Relaxed structures from a DFT study of interstitial H in a stack of monoclinic HfO2(010) between Mo(110) electrodes with 5.6 more O per nm²

They can include metastable forms and reference structures, such as a clean host or a free molecule. Learned potentials proposed many of the starting structures, and made any amorphous part.

A periodic cell (HHf56Mo75O124), relaxed in r2SCAN:
256
Lattice="10.59 0 0 -1.6816 10.0883 0 -0.1836 -0.7258 30.254" pbc="T T T"
Mo 4.971 2.483 0.042
Mo 7.856 5.637 0.001
Mo 7.559 0.49 0.093
Mo 7.631 3.088 0.08
Mo -0.219 3.835 0.116
Mo -0.066 6.456 0.061
Mo 8.116 8.348 0.052
Mo 0.192 9.111 0.103
Mo 0.76 0.047 2.142
Mo 6.18 1.389 2.132
Mo 3.751 3.436 2.13
Mo 3.989 6.121 2.118
Mo 4.227 8.783 2.097
Mo 6.982 9.493 2.14
Mo 3.475 0.722 2.159
Mo 8.954 2.092 2.232
Mo 1.019 2.716 2.166
Mo 6.441 4.106 2.236
Mo 9.13 4.775 2.238
Mo 1.288 5.445 2.212
Mo 6.658 6.781 2.203
Mo -1.192 7.414 2.208
Mo 1.522 8.1 2.199
Mo 3.09 9.826 4.317
Mo 7.42 0.409 4.38
Mo 10.102 1.075 4.391
Mo 2.246 1.765 4.371
Mo 4.941 2.425 4.372
Mo 7.658 3.102 4.38
Mo -0.202 3.767 4.429
Mo 2.509 4.461 4.382
Mo 5.189 5.108 4.4
Mo 7.924 5.777 4.429
Mo 0.044 6.442 4.437
Mo 2.774 7.126 4.393
Mo 5.483 7.795 4.385
Mo 8.182 8.473 4.421
Mo 0.236 9.12 4.371
H 1.68 9.481 5.453
Mo 6.209 1.388 6.512
Mo 1.057 2.773 6.543
Mo 3.5 0.798 6.64
Mo 8.913 2.065 6.605
Mo 6.405 4.092 6.566
Mo 9.165 4.775 6.628
Mo 6.674 6.779 6.621
Mo 4.262 8.817 6.621
Mo 6.955 9.447 6.624
Mo 0.754 0.039 6.656
Mo 3.726 3.454 6.652
Mo 1.27 5.453 6.671
Mo 3.971 6.131 6.658
Mo -1.205 7.425 6.687
Mo 1.518 8.094 6.672
Mo 10.194 1.286 8.67
Mo 5.04 2.377 8.729
Mo 7.585 2.947 8.698
Mo 7.863 5.631 8.743
Mo 0.243 9.197 8.742
Mo 3.063 9.849 8.652
Mo 7.401 0.399 8.844
Mo 2.228 1.735 8.803
Mo 2.416 4.311 8.831
Mo 5.276 5.116 8.842
Mo -0.204 3.901 8.865
Mo 2.7 7.237 8.902
Mo 5.446 7.777 8.854
Mo 8.004 8.433 8.912
Mo 0.071 6.539 8.955
O 9.316 0.088 9.987
O 3.556 5.451 10.074
O 9.419 5.412 10.219
O -0.926 8.131 10.234
O -0.242 2.526 10.546
O 4.071 7.912 10.546
O 2.124 0.264 10.633
O 2.401 2.914 10.552
O 6.526 5.269 10.612
O 6.805 7.862 10.586
O 5.004 2.786 10.699
O 7.761 2.947 10.695
O 1.369 7.105 10.659
O 7.013 0.369 10.944
Hf 8.802 1.417 11.542
Hf 3.651 1.477 11.512
Hf 8.052 6.429 11.536
Hf 2.927 6.444 11.754
Hf 0.3 8.679 11.901
Hf 0.969 3.43 11.973
Hf 6.334 3.633 11.993
Hf 5.473 8.742 11.986
O 2.078 9.71 12.486
O 2.613 4.683 12.642
O 8.881 -0.305 12.694
O 7.967 4.805 12.751
O -1.173 7.358 12.883
O -0.408 2.242 13.06
O 2.256 2.192 13.056
O 4.892 2.291 13.123
O 6.764 7.305 13.123
O 4.125 7.385 13.102
O 7.552 2.293 13.159
O 1.495 7.355 13.177
O 0.069 4.75 13.316
O 5.3 4.823 13.352
O -0.643 9.756 13.404
O 6.299 -0.305 13.571
Hf 3.677 3.692 14.128
Hf 8.977 3.691 14.123
Hf 8.175 8.705 14.08
Hf 2.869 8.775 14.171
Hf 0.161 6.438 14.537
Hf 0.978 1.362 14.582
Hf 6.271 1.438 14.603
Hf 5.469 6.473 14.582
O 9.855 0.337 15.232
O 4.494 0.406 15.235
O 3.713 5.421 15.235
O 9.035 5.405 15.24
O 2.399 2.795 15.581
O 7.713 2.821 15.634
O -1.039 7.835 15.638
O 6.896 7.864 15.616
O -0.233 2.803 15.675
O 5.042 2.847 15.717
O 1.594 7.864 15.65
O 4.238 7.856 15.707
O 1.079 5.398 16.01
O 6.378 5.4 16.041
O 1.885 0.365 16.089
O 7.176 0.394 16.117
Hf 3.624 1.442 16.748
Hf 8.939 1.418 16.718
Hf 2.809 6.471 16.724
Hf 8.108 6.469 16.71
Hf 1.049 3.677 17.143
Hf 6.357 3.679 17.168
Hf 0.226 8.704 17.151
Hf 5.524 8.726 17.165
O 3.646 -0.315 17.824
O 8.952 -0.317 17.819
O 2.795 4.721 17.808
O 8.095 4.736 17.819
O -0.368 2.289 18.194
O 4.924 2.286 18.217
O -1.203 7.34 18.178
O 4.086 7.335 18.21
O 2.27 2.296 18.271
O 7.578 2.291 18.282
O 1.443 7.324 18.284
O 6.741 7.329 18.274
O 0.153 4.733 18.637
O 1.012 -0.327 18.67
O 6.302 -0.329 18.681
O 5.444 4.736 18.655
Hf 3.704 3.695 19.316
Hf 9.001 3.685 19.305
Hf 2.865 8.726 19.315
Hf 8.168 8.725 19.309
Hf 0.995 1.413 19.745
Hf 5.446 6.476 19.746
Hf 6.296 1.42 19.752
Hf 0.16 6.46 19.752
O 4.551 0.37 20.422
O 9.846 0.375 20.406
O 3.702 5.427 20.407
O 9 5.428 20.395
O 2.429 2.806 20.791
O 7.72 2.819 20.78
O 1.584 7.864 20.793
O 6.875 7.872 20.783
O -0.222 2.816 20.859
O 5.071 2.815 20.865
O -1.061 7.856 20.866
O 4.228 7.853 20.893
O 1.067 5.414 21.24
O 6.353 5.428 21.235
O 1.902 0.378 21.259
O 7.203 0.379 21.253
Hf 3.645 1.419 21.904
Hf 8.943 1.435 21.9
Hf 2.8 6.478 21.919
Hf 8.091 6.483 21.893
Hf 1.07 3.66 22.331
Hf 6.356 3.689 22.319
Hf 0.228 8.721 22.34
Hf 5.507 8.729 22.348
O 3.639 -0.303 23.04
O 8.939 -0.297 23.019
O 2.806 4.73 22.995
O 8.098 4.741 22.966
O -0.35 2.275 23.376
O 4.925 2.288 23.37
O 7.578 2.297 23.418
O 1.435 7.333 23.431
O 4.07 7.348 23.429
O 6.724 7.337 23.434
O -1.211 7.353 23.382
O 2.288 2.287 23.478
O 6.263 -0.303 23.823
O 0.163 4.73 23.805
O 5.446 4.729 23.824
O 1.031 -0.311 23.859
Hf 3.701 3.681 24.479
Hf 9.004 3.698 24.451
Hf 2.873 8.766 24.532
Hf 8.187 8.755 24.471
Hf 6.273 1.451 24.906
Hf 0.167 6.44 24.904
Hf 5.457 6.453 24.931
Hf 1.033 1.401 24.988
O 3.732 5.365 25.631
O 9.01 5.429 25.566
O 9.956 0.321 25.689
O 4.611 0.365 25.732
O 7.683 2.876 25.886
O 1.601 7.805 25.918
O 6.933 7.871 25.907
O -0.266 2.816 25.984
O 5.08 2.828 26.007
O 2.38 2.88 25.993
O -1.019 7.855 26.084
O 4.254 7.778 26.179
O 7.3 0.34 26.257
O 1.033 5.41 26.431
O 6.402 5.477 26.412
O 2.09 0.366 26.472
Hf 8.88 1.519 27.032
Hf 3.684 1.671 27.148
Hf 2.786 6.368 27.12
Hf 8.161 6.505 27.118
Hf 0.303 8.656 27.427
Hf 5.685 8.762 27.368
Hf 6.419 3.743 27.509
Hf 0.874 3.615 27.58
O 8.083 4.833 28.222
O 7.389 2.185 28.315
O 8.704 -0.092 28.382
O 1.971 7.801 28.446
O -0.458 2.23 28.489
O 2.168 2.348 28.517
O 4.724 3.061 28.497
O 2.138 4.946 28.537
O 6.802 7.383 28.479
O -0.888 7.207 28.646
O 3.944 0.479 28.83
O 4.213 6.065 28.822
O 1.101 -0.272 28.922
O 4.495 8.792 29.024
Mo 9.921 0.384 30.067
Mo 2.125 1.003 30.202
Mo 2.182 3.667 30.235
Mo 5.013 4.46 30.162
Mo 2.48 6.344 30.163
Mo 5.391 7.068 30.167
Mo 2.662 8.999 30.183

A periodic cell (HHf56Mo75O124), relaxed in r2SCAN:
256
Lattice="10.59 0 0 -1.6816 10.0883 0 -0.1836 -0.7258 30.254" pbc="T T T"
Mo 4.971 2.48 0.043
Mo 7.86 5.636 -0.001
Mo 7.557 0.487 0.096
Mo 7.635 3.084 0.081
Mo -0.221 3.824 0.116
Mo -0.065 6.452 0.061
Mo 8.116 8.343 0.052
Mo 0.186 9.108 0.106
Mo 6.176 1.385 2.134
Mo 3.747 3.435 2.129
Mo 3.991 6.118 2.116
Mo 4.221 8.783 2.091
Mo 6.989 9.492 2.138
Mo 0.766 0.041 2.155
Mo 3.471 0.722 2.154
Mo 8.953 2.086 2.236
Mo 1.017 2.711 2.166
Mo 6.444 4.101 2.235
Mo 9.13 4.771 2.239
Mo 1.287 5.436 2.206
Mo 6.668 6.775 2.193
Mo -1.181 7.413 2.214
Mo 1.518 8.099 2.196
Mo 2.995 9.861 4.338
Mo 7.421 0.412 4.386
Mo 10.109 1.069 4.393
Mo 2.245 1.748 4.379
Mo 4.942 2.424 4.368
Mo 7.658 3.096 4.382
Mo -0.202 3.764 4.43
Mo 2.507 4.448 4.38
Mo 5.189 5.104 4.398
Mo 7.93 5.772 4.429
Mo 0.039 6.441 4.435
Mo 2.722 7.087 4.38
Mo 5.543 7.78 4.359
Mo 8.2 8.471 4.422
Mo 0.296 9.132 4.415
H 3.904 8.371 4.962
Mo 6.199 1.392 6.514
Mo 1.062 2.766 6.544
Mo 0.767 0.038 6.647
Mo 3.497 0.748 6.602
Mo 8.916 2.065 6.611
Mo 3.725 3.438 6.642
Mo 6.408 4.089 6.564
Mo 9.168 4.772 6.628
Mo 6.682 6.775 6.624
Mo 1.514 8.141 6.638
Mo 6.961 9.447 6.627
Mo 1.27 5.46 6.671
Mo 3.973 6.113 6.669
Mo -1.2 7.424 6.687
Mo 4.265 8.833 6.704
Mo 10.2 1.292 8.676
Mo 5.03 2.372 8.724
Mo 7.583 2.942 8.698
Mo 7.862 5.631 8.742
Mo 0.248 9.191 8.735
Mo 3.052 9.853 8.682
Mo 2.24 1.732 8.792
Mo 2.414 4.312 8.823
Mo 5.272 5.106 8.847
Mo 7.408 0.405 8.852
Mo -0.203 3.901 8.867
Mo 0.079 6.539 8.946
Mo 2.698 7.232 8.896
Mo 5.459 7.748 8.865
Mo 8.001 8.439 8.915
O 9.311 0.095 9.987
O 3.549 5.452 10.072
O 9.422 5.416 10.213
O -0.931 8.137 10.239
O -0.248 2.53 10.548
O 2.389 2.908 10.547
O 4.068 7.911 10.54
O 2.144 0.256 10.621
O 6.53 5.274 10.613
O 6.81 7.87 10.595
O 4.998 2.804 10.694
O 7.757 2.947 10.695
O 1.367 7.109 10.657
O 7.011 0.369 10.945
Hf 8.799 1.421 11.547
Hf 3.652 1.486 11.509
Hf 8.058 6.433 11.535
Hf 2.923 6.448 11.753
Hf 0.3 8.682 11.901
Hf 0.968 3.433 11.974
Hf 6.334 3.639 11.993
Hf 5.474 8.744 11.99
O 2.077 9.717 12.488
O 2.614 4.684 12.638
O 8.878 -0.301 12.698
O 7.969 4.807 12.75
O -1.172 7.36 12.887
O -0.409 2.246 13.061
O 2.255 2.195 13.055
O 4.894 2.294 13.121
O 6.765 7.307 13.126
O 4.124 7.388 13.099
O 7.551 2.297 13.16
O 1.495 7.358 13.176
O 0.07 4.753 13.318
O 5.3 4.826 13.354
O -0.645 9.761 13.4
O 6.298 -0.303 13.573
Hf 3.677 3.695 14.128
Hf 8.977 3.695 14.124
Hf 8.174 8.707 14.082
Hf 2.868 8.779 14.17
Hf 0.161 6.442 14.537
Hf 0.978 1.365 14.582
Hf 6.27 1.441 14.604
Hf 5.469 6.476 14.584
O 9.855 0.34 15.233
O 4.494 0.409 15.236
O 3.711 5.424 15.233
O 9.035 5.409 15.241
O 2.4 2.797 15.58
O 7.713 2.824 15.634
O -1.04 7.838 15.638
O 1.594 7.867 15.649
O 6.896 7.867 15.617
O -0.233 2.805 15.676
O 5.042 2.85 15.716
O 4.237 7.859 15.706
O 1.079 5.401 16.011
O 6.377 5.403 16.041
O 1.886 0.367 16.088
O 7.176 0.396 16.117
Hf 3.624 1.444 16.749
Hf 8.939 1.42 16.719
Hf 2.808 6.473 16.724
Hf 8.108 6.472 16.712
Hf 1.05 3.68 17.143
Hf 6.357 3.681 17.169
Hf 0.226 8.706 17.151
Hf 5.524 8.729 17.166
O 3.646 -0.312 17.824
O 8.951 -0.315 17.819
O 2.796 4.723 17.807
O 8.095 4.738 17.82
O -0.368 2.291 18.194
O 4.925 2.288 18.216
O -1.203 7.342 18.178
O 4.086 7.337 18.21
O 2.27 2.299 18.271
O 7.578 2.294 18.282
O 1.443 7.326 18.284
O 6.74 7.331 18.274
O 0.153 4.735 18.637
O 1.011 -0.324 18.669
O 6.302 -0.327 18.681
O 5.444 4.738 18.655
Hf 3.705 3.696 19.316
Hf 9.002 3.687 19.305
Hf 2.865 8.728 19.315
Hf 8.168 8.726 19.309
Hf 0.995 1.414 19.745
Hf 5.446 6.478 19.746
Hf 6.296 1.421 19.752
Hf 0.16 6.461 19.752
O 4.551 0.371 20.421
O 9.846 0.376 20.407
O 3.701 5.429 20.407
O 9 5.43 20.395
O 2.429 2.808 20.79
O 7.721 2.82 20.78
O 1.584 7.866 20.793
O 6.875 7.873 20.783
O -0.222 2.818 20.858
O 5.071 2.816 20.864
O -1.061 7.857 20.865
O 4.228 7.854 20.893
O 1.067 5.415 21.24
O 6.353 5.43 21.235
O 1.903 0.379 21.258
O 7.203 0.38 21.253
Hf 3.645 1.42 21.904
Hf 8.943 1.435 21.899
Hf 2.8 6.479 21.918
Hf 8.091 6.484 21.892
Hf 1.07 3.661 22.331
Hf 6.356 3.69 22.318
Hf 0.228 8.722 22.339
Hf 5.508 8.729 22.348
O 3.64 -0.302 23.04
O 8.939 -0.296 23.019
O 2.806 4.731 22.995
O 8.098 4.742 22.965
O -0.35 2.275 23.375
O 4.926 2.288 23.37
O 7.578 2.298 23.418
O 1.435 7.334 23.43
O 4.071 7.348 23.429
O 6.725 7.338 23.434
O -1.21 7.353 23.38
O 2.288 2.288 23.477
O 6.263 -0.302 23.823
O 0.163 4.73 23.804
O 5.446 4.73 23.824
O 1.031 -0.31 23.858
Hf 3.702 3.681 24.478
Hf 9.004 3.699 24.45
Hf 2.873 8.766 24.531
Hf 8.188 8.755 24.471
Hf 6.274 1.451 24.905
Hf 0.168 6.44 24.903
Hf 5.458 6.453 24.931
Hf 1.034 1.4 24.987
O 3.733 5.364 25.63
O 9.01 5.429 25.566
O 9.957 0.32 25.689
O 4.612 0.364 25.732
O 7.684 2.875 25.886
O 1.601 7.804 25.918
O 6.934 7.87 25.908
O -0.266 2.815 25.982
O 5.08 2.827 26.006
O 2.381 2.879 25.993
O -1.018 7.856 26.081
O 4.255 7.777 26.179
O 7.3 0.339 26.257
O 1.033 5.409 26.43
O 6.401 5.477 26.413
O 2.09 0.365 26.472
Hf 8.881 1.518 27.031
Hf 3.685 1.67 27.147
Hf 2.786 6.367 27.119
Hf 8.162 6.505 27.119
Hf 0.302 8.654 27.427
Hf 5.687 8.761 27.367
Hf 6.42 3.741 27.508
Hf 0.875 3.614 27.578
O 8.084 4.832 28.221
O 7.391 2.184 28.316
O 8.705 -0.093 28.384
O 1.971 7.798 28.446
O -0.456 2.23 28.485
O 2.167 2.346 28.514
O 4.726 3.056 28.497
O 2.138 4.944 28.535
O 6.802 7.383 28.481
O -0.89 7.207 28.64
O 3.939 0.477 28.833
O 4.212 6.063 28.821
O 1.1 -0.274 28.922
O 4.495 8.792 29.022
Mo 9.924 0.38 30.065
Mo 2.122 1.006 30.198
Mo 2.185 3.664 30.232
Mo 5.013 4.456 30.161
Mo 2.48 6.341 30.163
Mo 5.384 7.067 30.169
Mo 2.665 8.993 30.18

A periodic cell (HHf56Mo75O124), relaxed in r2SCAN:
256
Lattice="10.59 0 0 -1.6816 10.0883 0 -0.1836 -0.7258 30.254" pbc="T T T"
Mo 4.977 2.488 0.039
Mo 7.864 5.64 0.002
Mo 7.56 0.495 0.095
Mo 7.63 3.084 0.082
Mo -0.214 3.828 0.115
Mo -0.065 6.454 0.068
Mo 8.119 8.343 0.056
Mo 0.198 9.112 0.1
Mo 0.765 0.047 2.145
Mo 6.174 1.385 2.141
Mo 3.749 3.438 2.132
Mo 3.992 6.125 2.117
Mo 4.225 8.791 2.109
Mo 6.983 9.492 2.141
Mo 3.482 0.729 2.15
Mo 8.954 2.091 2.235
Mo 1.021 2.716 2.165
Mo 6.444 4.107 2.236
Mo 9.125 4.772 2.237
Mo 1.294 5.445 2.204
Mo 6.659 6.781 2.205
Mo -1.184 7.419 2.211
Mo 1.526 8.102 2.196
Mo 7.412 0.408 4.382
Mo 10.106 1.071 4.392
Mo 2.252 1.762 4.379
Mo 4.948 2.417 4.364
Mo 7.657 3.098 4.382
Mo -0.201 3.759 4.429
Mo 2.518 4.458 4.383
Mo 5.19 5.105 4.401
Mo 7.921 5.779 4.436
Mo 0.046 6.401 4.395
Mo 2.784 7.141 4.392
Mo 5.476 7.797 4.386
Mo 8.176 8.475 4.42
Mo 0.314 9.191 4.356
Mo 3.03 9.811 4.366
H 0.092 7.834 5.596
Mo 6.198 1.384 6.518
Mo 1.063 2.769 6.546
Mo 3.499 0.75 6.588
Mo 8.916 2.059 6.607
Mo 3.724 3.442 6.643
Mo 6.406 4.086 6.565
Mo 9.168 4.763 6.627
Mo 6.663 6.771 6.63
Mo 4.26 8.816 6.612
Mo 6.948 9.447 6.624
Mo 0.767 0.054 6.657
Mo 1.271 5.45 6.682
Mo 3.977 6.131 6.66
Mo 1.572 8.145 6.666
Mo -1.262 7.405 6.75
Mo 10.204 1.281 8.671
Mo 5.025 2.37 8.727
Mo 7.581 2.941 8.694
Mo 0.238 9.196 8.741
Mo 3.069 9.844 8.653
Mo 7.402 0.395 8.844
Mo 2.255 1.729 8.794
Mo 2.426 4.311 8.822
Mo 5.269 5.101 8.845
Mo 7.855 5.618 8.751
Mo -0.214 3.9 8.866
Mo 2.701 7.234 8.902
Mo 5.447 7.782 8.856
Mo 7.994 8.437 8.922
Mo 0.08 6.53 8.959
O 9.311 0.099 9.99
O 3.556 5.449 10.077
O 9.422 5.408 10.221
O -0.935 8.131 10.242
O -0.246 2.526 10.548
O 2.389 2.907 10.548
O 4.061 7.92 10.544
O 2.131 0.256 10.628
O 6.524 5.269 10.613
O 6.798 7.861 10.592
O 5 2.784 10.699
O 7.756 2.945 10.693
O 1.368 7.109 10.66
O 7.008 0.369 10.944
Hf 8.797 1.419 11.546
Hf 3.646 1.478 11.513
Hf 8.052 6.43 11.535
Hf 2.924 6.445 11.755
Hf 0.297 8.678 11.903
Hf 0.965 3.43 11.973
Hf 6.33 3.633 11.992
Hf 5.469 8.744 11.987
O 2.074 9.712 12.49
O 2.61 4.683 12.64
O 8.877 -0.304 12.695
O 7.965 4.804 12.75
O -1.175 7.357 12.887
O -0.413 2.243 13.061
O 2.252 2.192 13.056
O 4.889 2.291 13.125
O 6.762 7.304 13.125
O 4.122 7.386 13.101
O 7.547 2.295 13.16
O 1.492 7.355 13.178
O 0.067 4.75 13.318
O 5.297 4.824 13.353
O -0.647 9.758 13.403
O 6.295 -0.305 13.573
Hf 3.674 3.693 14.128
Hf 8.973 3.692 14.124
Hf 8.171 8.705 14.081
Hf 2.866 8.776 14.172
Hf 0.158 6.439 14.538
Hf 0.975 1.363 14.583
Hf 6.267 1.439 14.604
Hf 5.467 6.473 14.583
O 9.852 0.338 15.233
O 4.491 0.406 15.237
O 3.709 5.421 15.234
O 9.032 5.406 15.241
O 2.396 2.795 15.581
O 7.71 2.821 15.635
O -1.043 7.836 15.639
O 6.893 7.865 15.617
O -0.236 2.803 15.676
O 5.038 2.848 15.718
O 1.591 7.865 15.651
O 4.235 7.857 15.707
O 1.076 5.398 16.012
O 6.375 5.401 16.041
O 1.883 0.366 16.09
O 7.173 0.394 16.118
Hf 3.622 1.443 16.749
Hf 8.936 1.419 16.719
Hf 2.806 6.471 16.725
Hf 8.106 6.47 16.712
Hf 1.047 3.678 17.144
Hf 6.354 3.679 17.169
Hf 0.223 8.704 17.152
Hf 5.522 8.727 17.166
O 3.643 -0.314 17.826
O 8.949 -0.316 17.82
O 2.793 4.721 17.808
O 8.092 4.736 17.82
O -0.371 2.289 18.195
O 4.922 2.287 18.218
O -1.205 7.34 18.179
O 4.084 7.335 18.211
O 2.267 2.297 18.272
O 7.575 2.292 18.283
O 1.44 7.325 18.285
O 6.738 7.329 18.275
O 0.151 4.734 18.638
O 1.009 -0.326 18.67
O 6.299 -0.329 18.682
O 5.441 4.736 18.656
Hf 3.702 3.695 19.316
Hf 8.999 3.686 19.305
Hf 2.863 8.727 19.316
Hf 8.166 8.725 19.31
Hf 0.992 1.413 19.745
Hf 5.444 6.477 19.747
Hf 6.294 1.42 19.753
Hf 0.158 6.46 19.753
O 4.549 0.37 20.422
O 9.844 0.375 20.407
O 3.7 5.428 20.408
O 8.998 5.428 20.396
O 2.427 2.807 20.791
O 7.718 2.819 20.781
O 1.582 7.865 20.793
O 6.873 7.872 20.784
O -0.224 2.817 20.858
O 5.069 2.815 20.865
O -1.063 7.856 20.866
O 4.226 7.853 20.893
O 1.066 5.414 21.24
O 6.351 5.429 21.236
O 1.901 0.379 21.259
O 7.201 0.379 21.254
Hf 3.644 1.42 21.905
Hf 8.942 1.435 21.9
Hf 2.798 6.479 21.919
Hf 8.089 6.483 21.893
Hf 1.068 3.661 22.331
Hf 6.354 3.689 22.319
Hf 0.227 8.721 22.339
Hf 5.506 8.729 22.349
O 3.638 -0.302 23.041
O 8.937 -0.296 23.02
O 2.804 4.731 22.995
O 8.096 4.742 22.966
O -0.351 2.275 23.375
O 4.924 2.288 23.371
O 7.576 2.298 23.418
O 1.433 7.334 23.43
O 4.069 7.348 23.43
O 6.723 7.337 23.435
O -1.212 7.353 23.381
O 2.286 2.288 23.478
O 6.262 -0.302 23.823
O 0.161 4.731 23.803
O 5.445 4.73 23.825
O 1.03 -0.31 23.858
Hf 3.7 3.682 24.479
Hf 9.003 3.699 24.45
Hf 2.872 8.767 24.531
Hf 8.185 8.755 24.471
Hf 6.272 1.451 24.907
Hf 0.166 6.441 24.903
Hf 5.456 6.454 24.932
Hf 1.032 1.401 24.987
O 3.731 5.366 25.631
O 9.008 5.43 25.567
O 9.956 0.32 25.69
O 4.611 0.365 25.732
O 7.682 2.877 25.886
O 1.599 7.806 25.917
O 6.932 7.872 25.909
O -0.267 2.816 25.981
O 5.079 2.828 26.008
O 2.379 2.881 25.993
O -1.02 7.856 26.082
O 4.254 7.779 26.18
O 7.299 0.34 26.259
O 1.032 5.411 26.428
O 6.401 5.479 26.414
O 2.09 0.367 26.471
Hf 8.88 1.521 27.032
Hf 3.685 1.671 27.149
Hf 2.785 6.371 27.119
Hf 8.161 6.505 27.12
Hf 0.3 8.657 27.425
Hf 5.685 8.762 27.369
Hf 6.419 3.744 27.51
Hf 0.878 3.616 27.574
O 8.084 4.833 28.222
O 7.39 2.188 28.316
O 8.704 -0.09 28.386
O 1.967 7.804 28.445
O -0.457 2.235 28.483
O 2.17 2.349 28.514
O 4.723 3.064 28.499
O 2.139 4.948 28.533
O 6.803 7.385 28.483
O -0.888 7.21 28.646
O 3.95 0.483 28.834
O 4.214 6.069 28.821
O 1.1 -0.271 28.921
O 4.497 8.795 29.026
Mo 9.923 0.385 30.067
Mo 2.112 1.01 30.206
Mo 2.179 3.666 30.229
Mo 5.012 4.463 30.165
Mo 2.491 6.343 30.162
Mo 5.391 7.07 30.17
Mo 2.667 8.999 30.183
